Relaxed crystal structures

RbSb2 (C2/m), relaxed in r2SCAN+rVV10:
{"group": "C2/m", "cell": {"a": 14.413, "b": 4.27, "c": 7.297, "beta": 95.25}, "sites": [["Rb", "4i", 0.1295, 0.5, 0.1247], ["Sb", "4i", -0.0556, 0, 0.3249], ["Sb", "4i", 0.1852, 0.5, 0.6247]]}

Rb2PdSb2 (Cmcm), no spin, relaxed in r2SCAN+rVV10:
{"group": "Cmcm", "cell": {"a": 6.197, "b": 19.19, "c": 6.146}, "sites": [["Pd", "4c", 0, 1.0014, 0.25], ["Sb", "8f", 0, 0.1157, 0.0017], ["Rb", "4c", 0, 0.4508, 0.25], ["Rb", "4c", 0, 0.7099, 0.25]]}

Rb2PdSb2 (Cmcm), no spin, relaxed in r2SCAN+rVV10:
{"group": "Cmcm", "cell": {"a": 7.161, "b": 14.88, "c": 6.511}, "sites": [["Pd", "4a", 0, 0, 0], ["Sb", "8g", 0.1959, 0.1061, 0.25], ["Rb", "4c", 0, 0.4009, 0.25], ["Rb", "4c", 0, 0.8028, 0.25]]}

RbBaSb (F-43m), relaxed in r2SCAN+rVV10:
{"group": "F-43m", "cell": {"a": 8.343}, "sites": [["Sb", "4a", 0, 0, 0], ["Ba", "4c", 0.25, 0.25, 0.25], ["Rb", "4d", 0.75, 0.75, 0.75]]}

RbGeSb (P63mc), no spin, relaxed in r2SCAN+rVV10:
{"group": "P6_3mc", "cell": {"a": 4.167, "c": 13.354}, "sites": [["Ge", "2a", 0, 0, 0], ["Sb", "2b", "1/3", "2/3", 0.0972], ["Rb", "2b", "1/3", "2/3", 0.805]]}

Rb2LiSb (Fm-3m), no spin, relaxed in r2SCAN+rVV10:
{"group": "Fm-3m", "cell": {"a": 8.553}, "sites": [["Sb", "4a", 0, 0, 0], ["Li", "4b", 0.5, 0.5, 0.5], ["Rb", "8c", 0.25, 0.25, 0.25]]}

Rb3Cu3Sb2 (R-3m), no spin, relaxed in r2SCAN+rVV10:
{"group": "R-3m", "cell": {"a": 6.209, "c": 21.734}, "sites": [["Rb", "3b", 0, 0, 0.5], ["Rb", "6c", 0, 0, 0.0844], ["Cu", "9e", 0.5, 0, 0], ["Sb", "6c", 0, 0, 0.2527]]}

RbBiSb (C2/m), relaxed in r2SCAN+rVV10:
{"group": "C2/m", "cell": {"a": 14.625, "b": 4.375, "c": 7.301, "beta": 93.53}, "sites": [["Rb", "4i", 0.1337, 0.5, 0.1321], ["Bi", "4i", -0.0567, 0, 0.3157], ["Sb", "4i", 0.1891, 0.5, 0.626]]}

RbSbAs (C2/m), no spin, relaxed in r2SCAN+rVV10:
{"group": "C2/m", "cell": {"a": 15.322, "b": 3.928, "c": 7.142, "beta": 102.17}, "sites": [["Rb", "4i", 0.1514, 0.5, 0.1773], ["Sb", "4i", -0.0488, 0, 0.3043], ["As", "4i", 0.1601, 0.5, 0.6736]]}

RbSbAs (C2/m), relaxed in r2SCAN+rVV10:
{"group": "C2/m", "cell": {"a": 15.323, "b": 3.928, "c": 7.142, "beta": 102.16}, "sites": [["Rb", "4i", 0.1514, 0.5, 0.1775], ["Sb", "4i", -0.0488, 0, 0.3043], ["As", "4i", 0.16, 0.5, 0.6737]]}
